Relaxed structures from a DFT study of interstitial H at the 90° Shockley partial in Ge (Fd-3m)

They can include metastable forms and reference structures, such as a clean host or a free molecule. Learned potentials proposed many of the starting structures, and made any amorphous part.

The defect in the dipole's cell (Ge576H, charge +1), relaxed in r2SCAN:
577
Lattice="19.6782 -19.7375 0.0104 21.9969 19.7375 -0.0297 0 0 16.0607" pbc="T T T"
Ge 20.509 -16.856 0.018
Ge 22.79 -16.019 0.015
Ge 15.741 -13.557 0.014
Ge 22.696 -13.562 0.01
Ge 18.06 -12.733 0.015
Ge 24.974 -12.699 0.006
Ge 11.01 -10.296 0.018
Ge 18.024 -10.267 0.01
Ge 24.943 -10.259 0.002
Ge 20.346 -9.45 0.007
Ge 20.373 -6.988 0.006
Ge 15.732 -6.16 0.001
Ge 22.698 -6.166 0
Ge 29.558 -6.229 0.012
Ge 8.614 -6.145 0.01
Ge 29.563 -3.793 0.018
Ge 8.53 -3.669 -0.001
Ge 15.834 -3.69 0.001
Ge 22.801 -3.705 0
Ge 3.833 -2.879 0.022
Ge 18.206 -2.88 -0.001
Ge 18.52 -0.427 0.007
Ge 1.138 0.416 0.035
Ge 35.531 2.845 0.009
Ge 7.675 2.916 -0.005
Ge 21.152 2.868 -0.001
Ge 14.359 3.018 0.015
Ge 30.616 3.588 0.03
Ge 23.499 3.7 -0.004
Ge 37.84 3.715 -0.001
Ge 16.661 3.764 0.001
Ge 30.652 6.092 0.011
Ge 16.722 6.2 0.004
Ge 23.61 6.161 -0.003
Ge 33.002 6.935 -0.008
Ge 19.028 7.002 -0.003
Ge 25.952 6.972 -0.001
Ge 19.05 9.45 0
Ge 25.984 9.442 -0.003
Ge 14.457 10.253 0.021
Ge 21.353 10.277 -0.007
Ge 28.317 10.258 0.009
Ge 21.32 12.734 -0.008
Ge 28.292 12.737 -0.004
Ge 16.726 13.488 -0.017
Ge 23.624 13.561 -0.01
Ge 23.528 16.021 -0.011
Ge 18.908 16.829 -0.014
Ge 31.878 -3.055 0.109
Ge 3.502 -0.415 0.084
Ge 7.952 0.448 0.073
Ge 14.433 12.688 0.051
Ge 13.925 0.64 0.273
Ge 32.059 -0.659 0.467
Ge 11.606 0.648 1.304
H 33.557 -0.52 1.354
Ge 11.044 3 1.84
Ge 12.199 -6.083 1.943
Ge 12.234 -3.578 1.875
Ge 35.166 -0.646 1.857
Ge 24.338 0.405 1.932
Ge 8.72 7.068 1.936
Ge 17.055 -16.846 2.027
Ge 19.35 -16.011 2.027
Ge 19.24 -13.554 2.02
Ge 26.128 -13.526 1.998
Ge 14.511 -12.793 2.022
Ge 21.542 -12.731 2.015
Ge 14.504 -10.295 2.012
Ge 21.504 -10.274 2.011
Ge 28.381 -10.247 1.98
Ge 16.843 -9.462 2.02
Ge 30.697 -9.494 2
Ge 9.84 -9.437 2.027
Ge 23.807 -9.442 2.011
Ge 30.689 -7.072 2.006
Ge 16.875 -6.983 2.021
Ge 23.829 -6.991 2.009
Ge 9.845 -6.927 2.013
Ge 19.22 -6.171 2.016
Ge 26.139 -6.176 2.001
Ge 5.037 -3.69 2.036
Ge 19.326 -3.703 2.018
Ge 26.224 -3.722 2.001
Ge 35.258 -3.066 2.015
Ge 21.675 -2.877 2.005
Ge 28.537 -2.921 2.038
Ge 7.358 -2.828 2.044
Ge 14.678 -2.817 1.986
Ge 28.75 -0.453 1.961
Ge 21.965 -0.423 1.986
Ge 17.491 0.423 2.036
Ge 39.387 0.428 1.994
Ge 4.268 2.887 2.016
Ge 17.719 2.879 2.013
Ge 24.657 2.857 1.99
Ge 34.182 3.529 2.011
Ge 27.051 3.643 1.985
Ge 20.041 3.703 2.008
Ge 6.513 3.769 1.98
Ge 13.273 3.896 1.996
Ge 27.129 6.126 1.994
Ge 34.165 6.055 1.998
Ge 20.147 6.16 2.005
Ge 13.3 6.301 2.009
Ge 29.491 6.92 2.036
Ge 15.609 7.033 2.012
Ge 22.467 6.992 2.003
Ge 29.509 9.425 2.014
Ge 15.613 9.46 2.022
Ge 22.502 9.453 2.004
Ge 17.907 10.273 2.008
Ge 24.823 10.277 2.002
Ge 17.873 12.715 2.009
Ge 24.798 12.744 2.001
Ge 20.158 13.549 2.002
Ge 27.118 13.578 2.003
Ge 20.06 16 1.996
Ge 22.337 16.845 1.995
Ge 22.031 19.308 2.006
Ge 32.975 -6.252 2.091
Ge 15.177 -0.386 2.083
Ge 4.674 0.435 2.091
Ge 31.714 2.773 2.105
Ge 32.952 -3.811 2.154
Ge 7.087 -0.357 2.198
Ge 31.031 0.387 2.426
Ge 11.741 -0.358 3.607
Ge 11.131 -2.766 3.91
Ge 9.889 3.852 3.861
Ge 9.874 6.275 3.92
Ge 20.519 -16.849 4.035
Ge 22.797 -16.009 4.034
Ge 15.739 -13.571 4.026
Ge 22.694 -13.559 4.024
Ge 18.058 -12.743 4.026
Ge 24.981 -12.729 4.016
Ge 11.009 -10.303 4.029
Ge 18.026 -10.278 4.022
Ge 24.94 -10.286 4.013
Ge 20.347 -9.458 4.019
Ge 27.233 -9.47 3.995
Ge 13.337 -9.429 4.01
Ge 20.376 -6.998 4.018
Ge 27.232 -7.043 4.006
Ge 13.352 -6.923 3.986
Ge 29.543 -6.314 4.009
Ge 22.695 -6.169 4.015
Ge 8.684 -6.057 4.031
Ge 15.714 -6.131 4.026
Ge 29.565 -3.909 4.019
Ge 22.796 -3.712 4.01
Ge 15.788 -3.649 4.033
Ge 8.671 -3.535 4.024
Ge 3.804 -2.888 4.033
Ge 18.183 -2.864 4.027
Ge 25.117 -2.889 4.006
Ge 3.481 -0.424 4.04
Ge 25.33 -0.432 3.986
Ge 38.256 -0.44 3.974
Ge 1.156 0.426 4.019
Ge 20.871 0.414 4.029
Ge 27.639 0.384 3.952
Ge 35.874 0.403 3.96
Ge 28.16 2.812 4.033
Ge 14.294 2.906 3.98
Ge 21.165 2.869 4.011
Ge 35.509 2.857 4.001
Ge 7.623 3.015 4.015
Ge 16.606 3.71 4.016
Ge 23.513 3.697 3.999
Ge 37.832 3.702 3.998
Ge 16.699 6.163 4.017
Ge 23.623 6.164 4.004
Ge 33.001 6.924 4.016
Ge 19.01 6.979 4.011
Ge 25.967 6.978 3.999
Ge 12.162 7.068 4.013
Ge 19.04 9.43 4.011
Ge 12.154 9.487 4.019
Ge 26.004 9.458 4.003
Ge 14.464 10.248 4.033
Ge 21.342 10.266 4.012
Ge 28.342 10.293 4.012
Ge 21.311 12.723 4.011
Ge 28.34 12.79 4.005
Ge 16.728 13.503 4.032
Ge 23.612 13.55 4.007
Ge 23.508 16.008 4.003
Ge 18.917 16.839 4.008
Ge 36.354 -3.796 4.065
Ge 18.499 -0.411 4.083
Ge 14.035 0.444 4.062
Ge 30.608 3.573 4.148
Ge 30.646 6.08 4.077
Ge 14.448 12.674 4.066
Ge 31.791 -3.004 4.182
Ge 8.05 0.627 4.302
Ge 31.233 -0.658 4.715
Ge 10.361 0.638 5.342
Ge 28.911 -0.65 5.745
Ge 10.923 2.98 5.87
Ge 17.03 -16.858 6.044
Ge 19.332 -16.024 6.042
Ge 19.23 -13.564 6.038
Ge 26.125 -13.512 6.039
Ge 14.558 -12.737 6.032
Ge 21.534 -12.741 6.034
Ge 14.529 -10.26 6.016
Ge 21.494 -10.284 6.03
Ge 28.385 -10.262 5.998
Ge 23.798 -9.459 6.021
Ge 30.685 -9.466 6.034
Ge 9.839 -9.445 6.038
Ge 16.863 -9.445 6.027
Ge 16.891 -6.977 6.022
Ge 23.815 -7.012 6.022
Ge 30.679 -7.045 6.041
Ge 9.845 -6.939 6.035
Ge 19.232 -6.167 6.024
Ge 26.121 -6.209 6.014
Ge 12.193 -6.091 6.01
Ge 26.179 -3.773 6.016
Ge 5.018 -3.712 6.03
Ge 19.339 -3.706 6.022
Ge 12.221 -3.588 5.985
Ge 28.483 -3.028 6.002
Ge 21.686 -2.876 6.02
Ge 35.176 -2.934 6.034
Ge 7.319 -2.824 6.021
Ge 34.903 -0.468 5.996
Ge 21.975 -0.424 6.033
Ge 24.305 0.423 6.014
Ge 39.392 0.419 5.983
Ge 4.273 2.899 6.031
Ge 17.705 2.872 6.026
Ge 24.632 2.874 6.019
Ge 13.233 3.74 5.996
Ge 20.037 3.695 6.017
Ge 27.004 3.687 6.018
Ge 34.32 3.675 6.041
Ge 6.523 3.791 6.043
Ge 34.235 6.149 6.021
Ge 13.268 6.185 6.004
Ge 20.144 6.156 6.018
Ge 27.11 6.156 6.019
Ge 8.734 7.044 5.955
Ge 15.574 6.99 6.024
Ge 22.469 6.981 6.013
Ge 15.594 9.431 6.039
Ge 22.501 9.443 6.016
Ge 29.499 9.451 6.028
Ge 17.899 10.238 6.021
Ge 24.823 10.263 6.013
Ge 17.878 12.678 6.025
Ge 24.792 12.73 6.011
Ge 20.155 13.549 6.018
Ge 27.11 13.559 6.012
Ge 20.069 16.006 6.021
Ge 22.349 16.848 6.014
Ge 22.066 19.316 6
Ge 32.977 -6.271 6.083
Ge 32.955 -3.849 6.136
Ge 14.633 -2.816 6.066
Ge 6.805 -0.386 6.131
Ge 4.503 0.432 6.073
Ge 17.32 0.428 6.093
Ge 31.998 2.804 6.134
Ge 29.465 6.962 6.05
Ge 14.894 -0.348 6.202
Ge 32.62 0.391 6.42
Ge 10.23 -0.391 7.62
Ge 27.933 0.345 7.84
Ge 10.853 -2.803 7.916
Ge 9.891 3.839 7.911
Ge 22.792 -16.017 8.047
Ge 15.74 -13.562 8.046
Ge 22.698 -13.559 8.041
Ge 18.058 -12.735 8.046
Ge 24.977 -12.694 8.037
Ge 11.01 -10.294 8.048
Ge 18.023 -10.268 8.041
Ge 24.948 -10.253 8.032
Ge 13.346 -9.453 8.026
Ge 20.345 -9.45 8.037
Ge 27.25 -9.437 8.006
Ge 13.378 -6.965 8.001
Ge 20.374 -6.988 8.037
Ge 27.268 -6.997 8.021
Ge 15.732 -6.159 8.032
Ge 22.698 -6.166 8.031
Ge 29.575 -6.198 8.043
Ge 8.614 -6.145 8.04
Ge 29.609 -3.753 8.049
Ge 36.331 -3.805 8.017
Ge 8.53 -3.669 8.029
Ge 15.833 -3.69 8.032
Ge 22.801 -3.704 8.031
Ge 18.205 -2.879 8.03
Ge 25.133 -2.88 8.02
Ge 18.518 -0.427 8.039
Ge 25.51 -0.436 7.952
Ge 38.347 -0.44 8.002
Ge 20.851 0.417 8.019
Ge 36.044 0.38 7.963
Ge 28.207 2.811 7.981
Ge 35.532 2.82 8.045
Ge 7.675 2.916 8.026
Ge 21.151 2.868 8.029
Ge 14.358 3.017 8.045
Ge 23.498 3.701 8.027
Ge 37.834 3.71 8.034
Ge 16.661 3.764 8.03
Ge 30.652 6.09 8.04
Ge 16.721 6.2 8.032
Ge 23.61 6.162 8.027
Ge 9.866 6.261 7.964
Ge 33 6.938 8.023
Ge 12.165 7.032 8.006
Ge 19.028 7.001 8.028
Ge 25.951 6.973 8.029
Ge 19.051 9.448 8.033
Ge 25.984 9.442 8.027
Ge 12.16 9.453 8.013
Ge 14.459 10.249 8.048
Ge 21.353 10.277 8.024
Ge 28.317 10.259 8.038
Ge 21.32 12.733 8.025
Ge 28.292 12.737 8.026
Ge 16.723 13.499 8.018
Ge 23.624 13.56 8.022
Ge 23.528 16.02 8.024
Ge 18.9 16.83 8.021
Ge 20.511 -16.855 8.052
Ge 3.833 -2.879 8.055
Ge 3.504 -0.415 8.121
Ge 1.142 0.417 8.08
Ge 7.952 0.448 8.104
Ge 30.62 3.587 8.061
Ge 14.435 12.681 8.081
Ge 31.918 -2.987 8.172
Ge 13.925 0.64 8.303
Ge 32.484 -0.647 8.699
Ge 11.606 0.647 9.334
Ge 34.784 -0.637 9.778
Ge 12.234 -3.577 9.905
Ge 11.044 2.999 9.87
Ge 26.126 -13.529 10.029
Ge 21.54 -12.732 10.046
Ge 14.503 -10.296 10.042
Ge 21.504 -10.275 10.041
Ge 28.377 -10.253 10.01
Ge 30.69 -9.502 10.028
Ge 23.807 -9.441 10.041
Ge 30.682 -7.085 10.032
Ge 23.832 -6.99 10.038
Ge 9.845 -6.926 10.043
Ge 19.22 -6.171 10.046
Ge 26.142 -6.173 10.029
Ge 12.199 -6.082 9.974
Ge 19.325 -3.703 10.049
Ge 26.231 -3.72 10.029
Ge 35.221 -3.026 10.04
Ge 21.674 -2.877 10.035
Ge 14.678 -2.817 10.017
Ge 28.79 -0.452 9.975
Ge 21.964 -0.422 10.017
Ge 24.336 0.405 9.963
Ge 39.367 0.418 10.033
Ge 4.268 2.885 10.048
Ge 17.718 2.881 10.043
Ge 24.656 2.858 10.02
Ge 34.174 3.532 10.035
Ge 27.051 3.645 10.014
Ge 20.041 3.703 10.039
Ge 6.512 3.767 10.011
Ge 13.273 3.895 10.026
Ge 27.129 6.127 10.024
Ge 34.163 6.054 10.026
Ge 20.147 6.159 10.036
Ge 13.3 6.3 10.038
Ge 15.61 7.03 10.041
Ge 22.466 6.992 10.034
Ge 8.718 7.063 9.966
Ge 29.509 9.428 10.043
Ge 22.502 9.453 10.035
Ge 17.906 10.274 10.039
Ge 24.823 10.277 10.032
Ge 17.868 12.718 10.039
Ge 24.799 12.743 10.032
Ge 20.155 13.55 10.033
Ge 27.119 13.578 10.034
Ge 20.055 16.001 10.028
Ge 22.333 16.844 10.028
Ge 22.018 19.306 10.043
Ge 17.052 -16.855 10.059
Ge 19.345 -16.014 10.059
Ge 19.238 -13.557 10.051
Ge 14.507 -12.794 10.051
Ge 16.842 -9.463 10.05
Ge 9.84 -9.435 10.056
Ge 16.875 -6.983 10.052
Ge 32.969 -6.293 10.124
Ge 5.038 -3.691 10.067
Ge 28.542 -2.915 10.062
Ge 7.359 -2.828 10.075
Ge 15.177 -0.386 10.114
Ge 4.678 0.434 10.124
Ge 17.49 0.424 10.067
Ge 31.711 2.767 10.135
Ge 29.49 6.923 10.063
Ge 15.613 9.457 10.051
Ge 32.959 -3.871 10.172
Ge 7.09 -0.357 10.23
Ge 31.081 0.362 10.403
Ge 11.742 -0.358 11.638
Ge 11.132 -2.766 11.941
Ge 35.747 0.346 11.888
Ge 9.889 3.851 11.891
Ge 9.874 6.273 11.95
Ge 24.98 -12.731 12.046
Ge 24.938 -10.287 12.043
Ge 20.344 -9.462 12.049
Ge 27.231 -9.471 12.025
Ge 13.336 -9.427 12.04
Ge 20.375 -7 12.047
Ge 27.23 -7.045 12.034
Ge 13.352 -6.923 12.016
Ge 29.541 -6.317 12.035
Ge 22.694 -6.17 12.043
Ge 29.565 -3.912 12.042
Ge 22.797 -3.713 12.039
Ge 25.118 -2.888 12.031
Ge 25.343 -0.431 12.01
Ge 38.17 -0.445 11.982
Ge 1.155 0.424 12.046
Ge 27.657 0.38 11.961
Ge 35.489 2.822 12.016
Ge 14.294 2.907 12.011
Ge 21.165 2.869 12.042
Ge 7.623 3.014 12.045
Ge 16.606 3.71 12.047
Ge 23.514 3.697 12.03
Ge 37.812 3.684 12.023
Ge 16.699 6.164 12.049
Ge 23.623 6.164 12.034
Ge 32.999 6.927 12.041
Ge 19.01 6.979 12.041
Ge 25.967 6.978 12.029
Ge 12.161 7.066 12.042
Ge 19.039 9.429 12.04
Ge 12.153 9.484 12.047
Ge 26.004 9.458 12.034
Ge 21.342 10.266 12.042
Ge 28.342 10.293 12.042
Ge 21.31 12.723 12.04
Ge 28.34 12.79 12.036
Ge 23.612 13.549 12.037
Ge 23.508 16.006 12.031
Ge 18.902 16.843 12.035
Ge 20.518 -16.851 12.065
Ge 22.796 -16.01 12.064
Ge 15.729 -13.584 12.053
Ge 22.693 -13.56 12.054
Ge 18.05 -12.751 12.055
Ge 11.008 -10.301 12.059
Ge 18.022 -10.284 12.052
Ge 8.684 -6.057 12.062
Ge 15.714 -6.13 12.057
Ge 36.336 -3.78 12.073
Ge 15.788 -3.649 12.064
Ge 8.672 -3.535 12.055
Ge 3.804 -2.89 12.063
Ge 18.182 -2.864 12.057
Ge 3.481 -0.426 12.071
Ge 18.499 -0.411 12.114
Ge 14.035 0.445 12.093
Ge 20.871 0.415 12.06
Ge 28.159 2.811 12.061
Ge 30.644 6.087 12.105
Ge 14.467 10.235 12.067
Ge 14.45 12.656 12.097
Ge 16.719 13.515 12.056
Ge 31.795 -3.015 12.181
Ge 30.599 3.585 12.162
Ge 8.053 0.627 12.333
Ge 31.223 -0.662 12.682
Ge 10.362 0.638 13.373
Ge 28.919 -0.655 13.763
Ge 10.923 2.98 13.9
Ge 14.529 -10.26 14.045
Ge 28.383 -10.265 14.027
Ge 26.118 -6.211 14.041
Ge 12.193 -6.091 14.04
Ge 26.174 -3.775 14.042
Ge 12.222 -3.588 14.015
Ge 28.479 -3.033 14.021
Ge 21.687 -2.876 14.048
Ge 34.877 -0.482 14.019
Ge 24.312 0.422 14.037
Ge 39.364 0.413 13.971
Ge 24.633 2.873 14.049
Ge 13.234 3.74 14.027
Ge 20.037 3.695 14.047
Ge 27.005 3.687 14.046
Ge 13.268 6.186 14.035
Ge 20.144 6.156 14.048
Ge 27.111 6.156 14.049
Ge 34.234 6.15 14.046
Ge 8.733 7.041 13.984
Ge 22.469 6.98 14.044
Ge 22.501 9.443 14.046
Ge 17.898 10.239 14.049
Ge 24.823 10.262 14.044
Ge 17.876 12.68 14.044
Ge 24.793 12.729 14.041
Ge 20.153 13.55 14.046
Ge 27.11 13.558 14.042
Ge 20.066 16.008 14.04
Ge 22.347 16.848 14.04
Ge 22.05 19.315 14.018
Ge 17.024 -16.862 14.065
Ge 19.327 -16.027 14.07
Ge 19.226 -13.567 14.066
Ge 26.124 -13.514 14.068
Ge 14.557 -12.738 14.059
Ge 21.531 -12.743 14.063
Ge 21.492 -10.287 14.06
Ge 23.796 -9.462 14.05
Ge 30.683 -9.472 14.063
Ge 9.839 -9.445 14.069
Ge 16.862 -9.446 14.056
Ge 30.673 -7.053 14.067
Ge 16.891 -6.977 14.052
Ge 23.812 -7.014 14.051
Ge 9.845 -6.939 14.066
Ge 32.974 -6.286 14.107
Ge 19.232 -6.168 14.053
Ge 32.946 -3.866 14.135
Ge 5.019 -3.713 14.06
Ge 19.34 -3.707 14.051
Ge 35.165 -2.944 14.065
Ge 7.32 -2.825 14.051
Ge 14.633 -2.815 14.097
Ge 21.98 -0.424 14.06
Ge 4.505 0.431 14.101
Ge 17.32 0.428 14.124
Ge 31.985 2.831 14.149
Ge 4.273 2.898 14.06
Ge 17.705 2.872 14.057
Ge 34.317 3.675 14.053
Ge 6.523 3.79 14.073
Ge 15.574 6.988 14.058
Ge 29.464 6.964 14.08
Ge 15.595 9.428 14.074
Ge 29.499 9.452 14.059
Ge 6.807 -0.387 14.161
Ge 14.894 -0.348 14.232
Ge 32.585 0.414 14.372
Ge 10.23 -0.391 15.651
Ge 10.852 -2.804 15.947
Ge 27.937 0.343 15.864
Ge 36.07 0.416 15.936
Ge 9.891 3.84 15.941
Ge 27.244 -9.448 16.036
Ge 13.378 -6.965 16.032
Ge 36.342 -3.817 16.031
Ge 25.132 -2.882 16.048
Ge 25.511 -0.438 15.979
Ge 38.371 -0.439 16.019
Ge 20.854 0.416 16.047
Ge 28.205 2.81 16.01
Ge 9.866 6.261 15.994
Ge 12.165 7.033 16.037
Ge 12.159 9.454 16.044
Ge 13.347 -9.454 16.056
Ge 27.251 -7.012 16.051
